Relaxed structures from a DFT study of an adlayer of atomic C on Ir(111)

They can include metastable forms and reference structures, such as a clean host or a free molecule. Learned potentials proposed many of the starting structures, and made any amorphous part.

A slab (C12Ir96), relaxed in rev-vdW-DF2 with the first 64 atoms held:
108
Lattice="10.9144 0 0 -5.4572 9.4522 0 0 0 27.5" pbc="T T F"
Ir 1.364 0.788 6
Ir 4.093 0.788 6
Ir 6.822 0.788 6
Ir 9.55 0.788 6
Ir 0 3.151 6
Ir 2.729 3.151 6
Ir 5.457 3.151 6
Ir 8.186 3.151 6
Ir -1.364 5.514 6
Ir 1.364 5.514 6
Ir 4.093 5.514 6
Ir 6.822 5.514 6
Ir -2.729 7.877 6
Ir 0 7.877 6
Ir 2.729 7.877 6
Ir 5.457 7.877 6
Ir 0 0 8.228
Ir 2.729 0 8.228
Ir 5.457 0 8.228
Ir 8.186 0 8.228
Ir -1.364 2.363 8.228
Ir 1.364 2.363 8.228
Ir 4.093 2.363 8.228
Ir 6.822 2.363 8.228
Ir -2.729 4.726 8.228
Ir 0 4.726 8.228
Ir 2.729 4.726 8.228
Ir 5.457 4.726 8.228
Ir -4.093 7.089 8.228
Ir -1.364 7.089 8.228
Ir 1.364 7.089 8.228
Ir 4.093 7.089 8.228
Ir 0 1.575 10.456
Ir 2.729 1.575 10.456
Ir 5.457 1.575 10.456
Ir 8.186 1.575 10.456
Ir -1.364 3.938 10.456
Ir 1.364 3.938 10.456
Ir 4.093 3.938 10.456
Ir 6.822 3.938 10.456
Ir -2.729 6.301 10.456
Ir 0 6.301 10.456
Ir 2.729 6.301 10.456
Ir 5.457 6.301 10.456
Ir -4.093 8.665 10.456
Ir -1.364 8.665 10.456
Ir 1.364 8.665 10.456
Ir 4.093 8.665 10.456
Ir 1.364 0.788 12.684
Ir 4.093 0.788 12.684
Ir 6.822 0.788 12.684
Ir 9.55 0.788 12.684
Ir 0 3.151 12.684
Ir 2.729 3.151 12.684
Ir 5.457 3.151 12.684
Ir 8.186 3.151 12.684
Ir -1.364 5.514 12.684
Ir 1.364 5.514 12.684
Ir 4.093 5.514 12.684
Ir 6.822 5.514 12.684
Ir -2.729 7.877 12.684
Ir 0 7.877 12.684
Ir 2.729 7.877 12.684
Ir 5.457 7.877 12.684
Ir 1.362 2.353 14.883
Ir 4.086 2.362 14.884
Ir 6.83 2.363 14.883
Ir 9.551 2.353 14.884
Ir -2.724 4.735 14.891
Ir 0.006 4.728 14.888
Ir 2.734 4.737 14.892
Ir 5.462 4.732 14.857
Ir -4.094 7.094 14.886
Ir -1.361 7.099 14.871
Ir 1.367 7.098 14.874
Ir 4.103 7.094 14.885
Ir -2.73 9.44 14.899
Ir 0.001 9.439 14.895
Ir 2.737 9.439 14.902
Ir 5.459 9.443 14.909
Ir 5.467 1.632 17.116
Ir 4.091 3.92 17.229
Ir 6.832 3.92 17.235
Ir -2.734 6.28 17.191
Ir -0.003 6.262 17.168
Ir 2.733 6.278 17.193
Ir 5.46 6.263 17.217
Ir 2.727 1.621 17.268
Ir 8.198 1.627 17.274
Ir 0.005 1.657 17.276
Ir -1.359 3.993 17.282
Ir 1.371 3.991 17.279
Ir -4.096 8.701 17.286
Ir -1.363 8.691 17.291
Ir 1.366 8.688 17.29
Ir 4.098 8.705 17.294
C 5.453 0.283 18.38
C 2.762 3.178 18.442
C 8.175 3.189 18.448
C 5.457 4.584 18.416
C -4.048 7.035 18.404
C -1.359 7.007 18.36
C 1.345 7.004 18.355
C 4.038 7.033 18.4
C 2.737 0.143 18.476
C 8.16 0.147 18.475
C -0.006 0.16 18.457
C 0.012 3.215 18.465

A slab (C13Ir96), relaxed in rev-vdW-DF2 with the first 64 atoms held:
109
Lattice="10.9144 0 0 -5.4572 9.4522 0 0 0 27.5" pbc="T T F"
Ir 1.364 0.788 6
Ir 4.093 0.788 6
Ir 6.822 0.788 6
Ir 9.55 0.788 6
Ir 0 3.151 6
Ir 2.729 3.151 6
Ir 5.457 3.151 6
Ir 8.186 3.151 6
Ir -1.364 5.514 6
Ir 1.364 5.514 6
Ir 4.093 5.514 6
Ir 6.822 5.514 6
Ir -2.729 7.877 6
Ir 0 7.877 6
Ir 2.729 7.877 6
Ir 5.457 7.877 6
Ir 0 0 8.228
Ir 2.729 0 8.228
Ir 5.457 0 8.228
Ir 8.186 0 8.228
Ir -1.364 2.363 8.228
Ir 1.364 2.363 8.228
Ir 4.093 2.363 8.228
Ir 6.822 2.363 8.228
Ir -2.729 4.726 8.228
Ir 0 4.726 8.228
Ir 2.729 4.726 8.228
Ir 5.457 4.726 8.228
Ir -4.093 7.089 8.228
Ir -1.364 7.089 8.228
Ir 1.364 7.089 8.228
Ir 4.093 7.089 8.228
Ir 0 1.575 10.456
Ir 2.729 1.575 10.456
Ir 5.457 1.575 10.456
Ir 8.186 1.575 10.456
Ir -1.364 3.938 10.456
Ir 1.364 3.938 10.456
Ir 4.093 3.938 10.456
Ir 6.822 3.938 10.456
Ir -2.729 6.301 10.456
Ir 0 6.301 10.456
Ir 2.729 6.301 10.456
Ir 5.457 6.301 10.456
Ir -4.093 8.665 10.456
Ir -1.364 8.665 10.456
Ir 1.364 8.665 10.456
Ir 4.093 8.665 10.456
Ir 1.364 0.788 12.684
Ir 4.093 0.788 12.684
Ir 6.822 0.788 12.684
Ir 9.55 0.788 12.684
Ir 0 3.151 12.684
Ir 2.729 3.151 12.684
Ir 5.457 3.151 12.684
Ir 8.186 3.151 12.684
Ir -1.364 5.514 12.684
Ir 1.364 5.514 12.684
Ir 4.093 5.514 12.684
Ir 6.822 5.514 12.684
Ir -2.729 7.877 12.684
Ir 0 7.877 12.684
Ir 2.729 7.877 12.684
Ir 5.457 7.877 12.684
Ir -1.352 2.357 14.899
Ir 1.37 2.369 14.871
Ir 4.09 2.354 14.905
Ir 6.826 2.356 14.901
Ir -2.719 4.728 14.901
Ir 0.005 4.731 14.878
Ir 2.733 4.729 14.878
Ir 5.461 4.725 14.901
Ir -4.086 7.098 14.905
Ir -1.349 7.087 14.881
Ir 1.372 7.086 14.894
Ir 4.094 7.086 14.878
Ir -2.715 9.445 14.872
Ir 0.011 9.442 14.881
Ir 2.728 9.447 14.878
Ir 5.456 9.446 14.871
Ir -0.005 1.581 17.214
Ir 2.742 1.577 17.219
Ir 1.372 3.941 17.207
Ir 2.761 6.286 17.242
Ir -4.086 8.656 17.219
Ir -1.355 8.662 17.215
Ir 4.098 8.66 17.207
Ir 5.447 1.577 17.268
Ir 8.206 1.579 17.263
Ir -1.355 3.923 17.263
Ir 4.098 3.916 17.268
Ir -2.733 6.313 17.268
Ir -0.007 6.29 17.26
Ir 5.481 6.312 17.268
Ir 1.373 8.68 17.26
Ir 6.827 3.938 17.357
C 0.041 0.027 18.387
C 2.69 0.024 18.4
C 1.365 2.319 18.387
C 2.807 4.659 18.449
C 4.192 7.059 18.449
C 5.437 0.097 18.458
C 8.209 0.099 18.454
C 5.379 3.094 18.473
C 8.292 3.092 18.468
C -0.072 4.661 18.454
C 6.834 5.614 18.473
C -1.456 7.062 18.456
C 1.376 7.086 18.453

A slab (C13Ir96), relaxed in rev-vdW-DF2 with the first 64 atoms held:
109
Lattice="10.9144 0 0 -5.4572 9.4522 0 0 0 27.5" pbc="T T F"
Ir 1.364 0.788 6
Ir 4.093 0.788 6
Ir 6.822 0.788 6
Ir 9.55 0.788 6
Ir 0 3.151 6
Ir 2.729 3.151 6
Ir 5.457 3.151 6
Ir 8.186 3.151 6
Ir -1.364 5.514 6
Ir 1.364 5.514 6
Ir 4.093 5.514 6
Ir 6.822 5.514 6
Ir -2.729 7.877 6
Ir 0 7.877 6
Ir 2.729 7.877 6
Ir 5.457 7.877 6
Ir 0 0 8.228
Ir 2.729 0 8.228
Ir 5.457 0 8.228
Ir 8.186 0 8.228
Ir -1.364 2.363 8.228
Ir 1.364 2.363 8.228
Ir 4.093 2.363 8.228
Ir 6.822 2.363 8.228
Ir -2.729 4.726 8.228
Ir 0 4.726 8.228
Ir 2.729 4.726 8.228
Ir 5.457 4.726 8.228
Ir -4.093 7.089 8.228
Ir -1.364 7.089 8.228
Ir 1.364 7.089 8.228
Ir 4.093 7.089 8.228
Ir 0 1.575 10.456
Ir 2.729 1.575 10.456
Ir 5.457 1.575 10.456
Ir 8.186 1.575 10.456
Ir -1.364 3.938 10.456
Ir 1.364 3.938 10.456
Ir 4.093 3.938 10.456
Ir 6.822 3.938 10.456
Ir -2.729 6.301 10.456
Ir 0 6.301 10.456
Ir 2.729 6.301 10.456
Ir 5.457 6.301 10.456
Ir -4.093 8.665 10.456
Ir -1.364 8.665 10.456
Ir 1.364 8.665 10.456
Ir 4.093 8.665 10.456
Ir 1.364 0.788 12.684
Ir 4.093 0.788 12.684
Ir 6.822 0.788 12.684
Ir 9.55 0.788 12.684
Ir 0 3.151 12.684
Ir 2.729 3.151 12.684
Ir 5.457 3.151 12.684
Ir 8.186 3.151 12.684
Ir -1.364 5.514 12.684
Ir 1.364 5.514 12.684
Ir 4.093 5.514 12.684
Ir 6.822 5.514 12.684
Ir -2.729 7.877 12.684
Ir 0 7.877 12.684
Ir 2.729 7.877 12.684
Ir 5.457 7.877 12.684
Ir -1.357 2.354 14.901
Ir 1.365 2.366 14.87
Ir 4.089 2.351 14.903
Ir 6.82 2.356 14.885
Ir -2.723 4.732 14.894
Ir 0.006 4.729 14.87
Ir 2.73 4.725 14.871
Ir 5.462 4.733 14.894
Ir -4.089 7.095 14.875
Ir -1.355 7.093 14.881
Ir 1.369 7.089 14.889
Ir 4.091 7.094 14.878
Ir -2.726 9.441 14.891
Ir 0.005 9.443 14.892
Ir 2.726 9.448 14.89
Ir 5.461 9.441 14.89
Ir -0.008 1.58 17.223
Ir 2.742 1.581 17.224
Ir -1.365 3.937 17.25
Ir 1.367 3.935 17.193
Ir -2.729 6.264 17.196
Ir 0.005 6.296 17.241
Ir 2.726 6.296 17.225
Ir 5.453 6.263 17.192
Ir 5.442 1.611 17.274
Ir 8.206 1.607 17.27
Ir 4.1 3.935 17.252
Ir 6.824 3.959 17.282
Ir -4.095 8.65 17.312
Ir -1.359 8.673 17.261
Ir 1.366 8.713 17.273
Ir 4.089 8.671 17.25
C 1.359 2.333 18.391
C 5.449 3.183 18.447
C 8.208 3.177 18.439
C -0.08 4.657 18.439
C 2.801 4.657 18.433
C -1.438 7.034 18.417
C 4.153 7.037 18.413
C 6.814 6.955 18.392
C 1.363 7.108 18.448
C -0.028 0.09 18.469
C 2.738 0.092 18.468
C 5.432 0.144 18.473
C 8.198 0.141 18.475

A slab (C13Ir96), relaxed in rev-vdW-DF2 with the first 64 atoms held:
109
Lattice="10.9144 0 0 -5.4572 9.4522 0 0 0 27.5" pbc="T T F"
Ir 1.364 0.788 6
Ir 4.093 0.788 6
Ir 6.822 0.788 6
Ir 9.55 0.788 6
Ir 0 3.151 6
Ir 2.729 3.151 6
Ir 5.457 3.151 6
Ir 8.186 3.151 6
Ir -1.364 5.514 6
Ir 1.364 5.514 6
Ir 4.093 5.514 6
Ir 6.822 5.514 6
Ir -2.729 7.877 6
Ir 0 7.877 6
Ir 2.729 7.877 6
Ir 5.457 7.877 6
Ir 0 0 8.228
Ir 2.729 0 8.228
Ir 5.457 0 8.228
Ir 8.186 0 8.228
Ir -1.364 2.363 8.228
Ir 1.364 2.363 8.228
Ir 4.093 2.363 8.228
Ir 6.822 2.363 8.228
Ir -2.729 4.726 8.228
Ir 0 4.726 8.228
Ir 2.729 4.726 8.228
Ir 5.457 4.726 8.228
Ir -4.093 7.089 8.228
Ir -1.364 7.089 8.228
Ir 1.364 7.089 8.228
Ir 4.093 7.089 8.228
Ir 0 1.575 10.456
Ir 2.729 1.575 10.456
Ir 5.457 1.575 10.456
Ir 8.186 1.575 10.456
Ir -1.364 3.938 10.456
Ir 1.364 3.938 10.456
Ir 4.093 3.938 10.456
Ir 6.822 3.938 10.456
Ir -2.729 6.301 10.456
Ir 0 6.301 10.456
Ir 2.729 6.301 10.456
Ir 5.457 6.301 10.456
Ir -4.093 8.665 10.456
Ir -1.364 8.665 10.456
Ir 1.364 8.665 10.456
Ir 4.093 8.665 10.456
Ir 1.364 0.788 12.684
Ir 4.093 0.788 12.684
Ir 6.822 0.788 12.684
Ir 9.55 0.788 12.684
Ir 0 3.151 12.684
Ir 2.729 3.151 12.684
Ir 5.457 3.151 12.684
Ir 8.186 3.151 12.684
Ir -1.364 5.514 12.684
Ir 1.364 5.514 12.684
Ir 4.093 5.514 12.684
Ir 6.822 5.514 12.684
Ir -2.729 7.877 12.684
Ir 0 7.877 12.684
Ir 2.729 7.877 12.684
Ir 5.457 7.877 12.684
Ir 0.002 -0.001 14.897
Ir 2.734 0.002 14.87
Ir 8.198 -0.001 14.877
Ir -1.359 2.358 14.88
Ir 1.37 2.36 14.895
Ir 4.094 2.358 14.87
Ir 6.827 2.361 14.866
Ir -2.722 4.723 14.908
Ir 0.007 4.724 14.88
Ir 2.73 4.725 14.897
Ir 5.453 4.719 14.909
Ir -4.088 7.096 14.909
Ir -1.36 7.085 14.866
Ir 1.371 7.079 14.877
Ir 4.093 7.089 14.888
Ir 0.01 9.446 14.904
Ir 5.471 1.536 17.188
Ir 2.74 1.569 17.231
Ir 8.183 1.582 17.194
Ir -1.377 3.945 17.224
Ir 4.127 3.922 17.237
Ir -0.007 6.301 17.194
Ir -4.062 8.643 17.237
Ir -1.323 8.672 17.188
Ir 1.343 8.677 17.217
Ir 0.014 1.561 17.294
Ir 1.384 3.934 17.294
Ir 6.82 3.93 17.28
Ir -2.722 6.306 17.28
Ir 2.746 6.298 17.252
Ir 5.486 6.285 17.28
Ir 4.105 8.651 17.252
C -1.401 2.433 18.427
C 4.182 2.36 18.402
C 6.756 2.407 18.416
C -0.079 4.723 18.427
C 6.858 5.493 18.447
C -1.435 7.123 18.416
C 1.334 7.146 18.406
C -2.681 9.376 18.402
C 2.664 9.45 18.406
C 1.39 2.348 18.523
C 2.844 4.702 18.458
C 4.205 7.024 18.465
C -5.378 9.364 18.458

A slab (C13Ir96), relaxed in rev-vdW-DF2 with the first 64 atoms held:
109
Lattice="10.9144 0 0 -5.4572 9.4522 0 0 0 27.5" pbc="T T F"
Ir 1.364 0.788 6
Ir 4.093 0.788 6
Ir 6.822 0.788 6
Ir 9.55 0.788 6
Ir 0 3.151 6
Ir 2.729 3.151 6
Ir 5.457 3.151 6
Ir 8.186 3.151 6
Ir -1.364 5.514 6
Ir 1.364 5.514 6
Ir 4.093 5.514 6
Ir 6.822 5.514 6
Ir -2.729 7.877 6
Ir 0 7.877 6
Ir 2.729 7.877 6
Ir 5.457 7.877 6
Ir 0 0 8.228
Ir 2.729 0 8.228
Ir 5.457 0 8.228
Ir 8.186 0 8.228
Ir -1.364 2.363 8.228
Ir 1.364 2.363 8.228
Ir 4.093 2.363 8.228
Ir 6.822 2.363 8.228
Ir -2.729 4.726 8.228
Ir 0 4.726 8.228
Ir 2.729 4.726 8.228
Ir 5.457 4.726 8.228
Ir -4.093 7.089 8.228
Ir -1.364 7.089 8.228
Ir 1.364 7.089 8.228
Ir 4.093 7.089 8.228
Ir 0 1.575 10.456
Ir 2.729 1.575 10.456
Ir 5.457 1.575 10.456
Ir 8.186 1.575 10.456
Ir -1.364 3.938 10.456
Ir 1.364 3.938 10.456
Ir 4.093 3.938 10.456
Ir 6.822 3.938 10.456
Ir -2.729 6.301 10.456
Ir 0 6.301 10.456
Ir 2.729 6.301 10.456
Ir 5.457 6.301 10.456
Ir -4.093 8.665 10.456
Ir -1.364 8.665 10.456
Ir 1.364 8.665 10.456
Ir 4.093 8.665 10.456
Ir 1.364 0.788 12.684
Ir 4.093 0.788 12.684
Ir 6.822 0.788 12.684
Ir 9.55 0.788 12.684
Ir 0 3.151 12.684
Ir 2.729 3.151 12.684
Ir 5.457 3.151 12.684
Ir 8.186 3.151 12.684
Ir -1.364 5.514 12.684
Ir 1.364 5.514 12.684
Ir 4.093 5.514 12.684
Ir 6.822 5.514 12.684
Ir -2.729 7.877 12.684
Ir 0 7.877 12.684
Ir 2.729 7.877 12.684
Ir 5.457 7.877 12.684
Ir 2.738 0.002 14.885
Ir 10.905 0.007 14.894
Ir -1.367 2.365 14.864
Ir 1.375 2.37 14.889
Ir 4.097 2.354 14.883
Ir 6.821 2.358 14.872
Ir -2.716 4.723 14.9
Ir 0.011 4.729 14.89
Ir 2.725 4.729 14.896
Ir 5.45 4.718 14.902
Ir -4.089 7.086 14.881
Ir -1.356 7.093 14.886
Ir 1.368 7.086 14.896
Ir 4.088 7.085 14.867
Ir 0.003 9.446 14.9
Ir 2.724 9.449 14.88
Ir -4.141 8.658 17.122
Ir -0.01 1.547 17.212
Ir 5.455 1.563 17.248
Ir 8.178 1.592 17.182
Ir -1.363 3.945 17.219
Ir 4.107 3.947 17.226
Ir 5.514 6.305 17.229
Ir 4.146 8.695 17.212
Ir 2.718 1.555 17.266
Ir 1.371 3.929 17.31
Ir 6.822 3.938 17.271
Ir -2.703 6.285 17.267
Ir 0.015 6.305 17.265
Ir 2.771 6.317 17.258
Ir -1.395 8.645 17.276
Ir 1.378 8.663 17.291
C 8.298 0.011 18.413
C -1.34 2.383 18.385
C 4.082 2.425 18.43
C 6.825 2.462 18.443
C 6.84 5.512 18.423
C 4.262 7.141 18.393
C -2.983 9.318 18.404
C 1.285 2.278 18.473
C -0.089 4.699 18.468
C 2.812 4.717 18.451
C -1.467 7.028 18.497
C 1.389 7.073 18.506
C -0.039 9.438 18.484

A slab (C14Ir96), relaxed in rev-vdW-DF2 with the first 64 atoms held:
110
Lattice="10.9144 0 0 -5.4572 9.4522 0 0 0 27.5" pbc="T T F"
Ir 1.364 0.788 6
Ir 4.093 0.788 6
Ir 6.822 0.788 6
Ir 9.55 0.788 6
Ir 0 3.151 6
Ir 2.729 3.151 6
Ir 5.457 3.151 6
Ir 8.186 3.151 6
Ir -1.364 5.514 6
Ir 1.364 5.514 6
Ir 4.093 5.514 6
Ir 6.822 5.514 6
Ir -2.729 7.877 6
Ir 0 7.877 6
Ir 2.729 7.877 6
Ir 5.457 7.877 6
Ir 0 0 8.228
Ir 2.729 0 8.228
Ir 5.457 0 8.228
Ir 8.186 0 8.228
Ir -1.364 2.363 8.228
Ir 1.364 2.363 8.228
Ir 4.093 2.363 8.228
Ir 6.822 2.363 8.228
Ir -2.729 4.726 8.228
Ir 0 4.726 8.228
Ir 2.729 4.726 8.228
Ir 5.457 4.726 8.228
Ir -4.093 7.089 8.228
Ir -1.364 7.089 8.228
Ir 1.364 7.089 8.228
Ir 4.093 7.089 8.228
Ir 0 1.575 10.456
Ir 2.729 1.575 10.456
Ir 5.457 1.575 10.456
Ir 8.186 1.575 10.456
Ir -1.364 3.938 10.456
Ir 1.364 3.938 10.456
Ir 4.093 3.938 10.456
Ir 6.822 3.938 10.456
Ir -2.729 6.301 10.456
Ir 0 6.301 10.456
Ir 2.729 6.301 10.456
Ir 5.457 6.301 10.456
Ir -4.093 8.665 10.456
Ir -1.364 8.665 10.456
Ir 1.364 8.665 10.456
Ir 4.093 8.665 10.456
Ir 1.364 0.788 12.684
Ir 4.093 0.788 12.684
Ir 6.822 0.788 12.684
Ir 9.55 0.788 12.684
Ir 0 3.151 12.684
Ir 2.729 3.151 12.684
Ir 5.457 3.151 12.684
Ir 8.186 3.151 12.684
Ir -1.364 5.514 12.684
Ir 1.364 5.514 12.684
Ir 4.093 5.514 12.684
Ir 6.822 5.514 12.684
Ir -2.729 7.877 12.684
Ir 0 7.877 12.684
Ir 2.729 7.877 12.684
Ir 5.457 7.877 12.684
Ir 5.466 -0.001 14.865
Ir -1.357 2.353 14.891
Ir 1.366 2.362 14.887
Ir 4.099 2.363 14.924
Ir 6.83 2.363 14.891
Ir 0.006 4.719 14.871
Ir 2.731 4.732 14.884
Ir 5.465 4.73 14.882
Ir 8.189 4.717 14.87
Ir -1.36 7.081 14.898
Ir 1.379 7.09 14.885
Ir 4.099 7.085 14.91
Ir 6.817 7.088 14.886
Ir -5.454 9.448 14.889
Ir -2.73 9.451 14.863
Ir 2.733 9.45 14.892
Ir 2.776 1.595 17.233
Ir 5.419 1.591 17.234
Ir -1.356 3.912 17.214
Ir 4.096 3.901 17.243
Ir 1.358 3.953 17.218
Ir 6.842 3.958 17.229
Ir -2.693 6.335 17.216
Ir -0.029 6.327 17.209
Ir -1.367 8.624 17.154
Ir -4.081 8.689 17.221
Ir 1.359 8.677 17.223
Ir 0.031 1.573 17.281
Ir 8.17 1.571 17.292
Ir 2.728 6.29 17.3
Ir 5.466 6.295 17.305
Ir 4.1 8.646 17.308
C 2.827 0.03 18.384
C 5.348 0.022 18.377
C 6.693 2.368 18.446
C -2.701 4.81 18.406
C -0.026 4.809 18.406
C -4.006 7.097 18.427
C 1.269 7.09 18.431
C -1.364 2.361 18.479
C 1.484 2.368 18.45
C 2.774 4.646 18.461
C 5.404 4.645 18.461
C -5.431 9.45 18.51
C 2.693 9.442 18.504
C 4.087 7.056 18.552

A slab (C14Ir96), relaxed in rev-vdW-DF2 with the first 64 atoms held:
110
Lattice="10.9144 0 0 -5.4572 9.4522 0 0 0 27.5" pbc="T T F"
Ir 1.364 0.788 6
Ir 4.093 0.788 6
Ir 6.822 0.788 6
Ir 9.55 0.788 6
Ir 0 3.151 6
Ir 2.729 3.151 6
Ir 5.457 3.151 6
Ir 8.186 3.151 6
Ir -1.364 5.514 6
Ir 1.364 5.514 6
Ir 4.093 5.514 6
Ir 6.822 5.514 6
Ir -2.729 7.877 6
Ir 0 7.877 6
Ir 2.729 7.877 6
Ir 5.457 7.877 6
Ir 0 0 8.228
Ir 2.729 0 8.228
Ir 5.457 0 8.228
Ir 8.186 0 8.228
Ir -1.364 2.363 8.228
Ir 1.364 2.363 8.228
Ir 4.093 2.363 8.228
Ir 6.822 2.363 8.228
Ir -2.729 4.726 8.228
Ir 0 4.726 8.228
Ir 2.729 4.726 8.228
Ir 5.457 4.726 8.228
Ir -4.093 7.089 8.228
Ir -1.364 7.089 8.228
Ir 1.364 7.089 8.228
Ir 4.093 7.089 8.228
Ir 0 1.575 10.456
Ir 2.729 1.575 10.456
Ir 5.457 1.575 10.456
Ir 8.186 1.575 10.456
Ir -1.364 3.938 10.456
Ir 1.364 3.938 10.456
Ir 4.093 3.938 10.456
Ir 6.822 3.938 10.456
Ir -2.729 6.301 10.456
Ir 0 6.301 10.456
Ir 2.729 6.301 10.456
Ir 5.457 6.301 10.456
Ir -4.093 8.665 10.456
Ir -1.364 8.665 10.456
Ir 1.364 8.665 10.456
Ir 4.093 8.665 10.456
Ir 1.364 0.788 12.684
Ir 4.093 0.788 12.684
Ir 6.822 0.788 12.684
Ir 9.55 0.788 12.684
Ir 0 3.151 12.684
Ir 2.729 3.151 12.684
Ir 5.457 3.151 12.684
Ir 8.186 3.151 12.684
Ir -1.364 5.514 12.684
Ir 1.364 5.514 12.684
Ir 4.093 5.514 12.684
Ir 6.822 5.514 12.684
Ir -2.729 7.877 12.684
Ir 0 7.877 12.684
Ir 2.729 7.877 12.684
Ir 5.457 7.877 12.684
Ir -1.36 2.36 14.871
Ir 1.373 2.365 14.882
Ir 4.096 2.36 14.862
Ir 6.822 2.366 14.885
Ir 0.007 4.727 14.886
Ir 2.734 4.728 14.911
Ir 5.458 4.726 14.914
Ir 8.183 4.724 14.885
Ir -4.089 7.088 14.862
Ir -1.364 7.095 14.894
Ir 1.362 7.09 14.865
Ir 4.094 7.084 14.911
Ir -2.715 9.444 14.9
Ir -0.005 9.449 14.894
Ir 2.731 9.446 14.887
Ir 5.46 9.444 14.882
Ir 2.736 1.501 17.179
Ir 5.442 1.498 17.182
Ir 0.008 1.571 17.192
Ir 8.187 1.575 17.212
Ir -1.363 3.939 17.212
Ir -0.06 6.349 17.18
Ir -2.669 6.353 17.182
Ir -4.025 8.694 17.179
Ir 1.293 8.693 17.18
Ir 4.093 3.918 17.303
Ir 1.387 3.951 17.305
Ir 6.798 3.952 17.312
Ir 2.715 6.31 17.31
Ir 5.475 6.311 17.303
Ir 4.094 8.639 17.304
Ir -1.366 8.665 17.75
C 4.085 2.229 18.365
C 1.441 2.285 18.394
C 6.728 2.28 18.393
C -1.362 2.363 18.409
C -2.704 4.848 18.394
C -0.033 4.846 18.397
C -3.98 7.162 18.366
C 1.24 7.161 18.363
C -5.351 9.425 18.393
C 2.608 9.421 18.394
C 2.742 4.739 18.561
C 5.428 4.743 18.562
C 4.089 7.071 18.56
C -1.364 8.663 19.449

A slab (C14Ir96), relaxed in rev-vdW-DF2 with the first 64 atoms held:
110
Lattice="10.9144 0 0 -5.4572 9.4522 0 0 0 27.5" pbc="T T F"
Ir 1.364 0.788 6
Ir 4.093 0.788 6
Ir 6.822 0.788 6
Ir 9.55 0.788 6
Ir 0 3.151 6
Ir 2.729 3.151 6
Ir 5.457 3.151 6
Ir 8.186 3.151 6
Ir -1.364 5.514 6
Ir 1.364 5.514 6
Ir 4.093 5.514 6
Ir 6.822 5.514 6
Ir -2.729 7.877 6
Ir 0 7.877 6
Ir 2.729 7.877 6
Ir 5.457 7.877 6
Ir 0 0 8.228
Ir 2.729 0 8.228
Ir 5.457 0 8.228
Ir 8.186 0 8.228
Ir -1.364 2.363 8.228
Ir 1.364 2.363 8.228
Ir 4.093 2.363 8.228
Ir 6.822 2.363 8.228
Ir -2.729 4.726 8.228
Ir 0 4.726 8.228
Ir 2.729 4.726 8.228
Ir 5.457 4.726 8.228
Ir -4.093 7.089 8.228
Ir -1.364 7.089 8.228
Ir 1.364 7.089 8.228
Ir 4.093 7.089 8.228
Ir 0 1.575 10.456
Ir 2.729 1.575 10.456
Ir 5.457 1.575 10.456
Ir 8.186 1.575 10.456
Ir -1.364 3.938 10.456
Ir 1.364 3.938 10.456
Ir 4.093 3.938 10.456
Ir 6.822 3.938 10.456
Ir -2.729 6.301 10.456
Ir 0 6.301 10.456
Ir 2.729 6.301 10.456
Ir 5.457 6.301 10.456
Ir -4.093 8.665 10.456
Ir -1.364 8.665 10.456
Ir 1.364 8.665 10.456
Ir 4.093 8.665 10.456
Ir 1.364 0.788 12.684
Ir 4.093 0.788 12.684
Ir 6.822 0.788 12.684
Ir 9.55 0.788 12.684
Ir 0 3.151 12.684
Ir 2.729 3.151 12.684
Ir 5.457 3.151 12.684
Ir 8.186 3.151 12.684
Ir -1.364 5.514 12.684
Ir 1.364 5.514 12.684
Ir 4.093 5.514 12.684
Ir 6.822 5.514 12.684
Ir -2.729 7.877 12.684
Ir 0 7.877 12.684
Ir 2.729 7.877 12.684
Ir 5.457 7.877 12.684
Ir 0.008 0.004 14.876
Ir 8.18 0.007 14.884
Ir -1.355 2.371 14.88
Ir 1.368 2.361 14.901
Ir 4.096 2.36 14.875
Ir 6.826 2.369 14.875
Ir -2.723 4.727 14.906
Ir 0.002 4.726 14.913
Ir 2.724 4.716 14.876
Ir 5.466 4.719 14.877
Ir -4.081 7.089 14.883
Ir -1.358 7.083 14.909
Ir 1.36 7.082 14.867
Ir 4.098 7.073 14.883
Ir -2.725 9.448 14.898
Ir -0.006 9.448 14.874
Ir 4.043 8.629 17.114
Ir 8.19 1.543 17.192
Ir 5.463 1.583 17.201
Ir 4.108 3.929 17.211
Ir 2.792 6.324 17.188
Ir 5.438 6.316 17.192
Ir -4.117 8.655 17.25
Ir 1.414 8.709 17.181
Ir -0.019 1.544 17.252
Ir 2.709 1.558 17.285
Ir -1.361 3.93 17.31
Ir 6.847 3.948 17.291
Ir 1.357 3.956 17.306
Ir -2.724 6.299 17.311
Ir 0.03 6.317 17.313
Ir -1.346 8.643 17.287
C 6.892 2.302 18.425
C 4.101 2.368 18.433
C 2.771 4.834 18.413
C 5.437 4.823 18.427
C 1.517 7.186 18.369
C 5.2 9.304 18.389
C 0.103 9.44 18.41
C 9.473 2.277 18.457
C 1.304 2.35 18.483
C 6.709 7.07 18.453
C -2.767 9.407 18.485
C -2.726 4.731 18.579
C -0.02 4.753 18.555
C -1.356 7.074 18.559
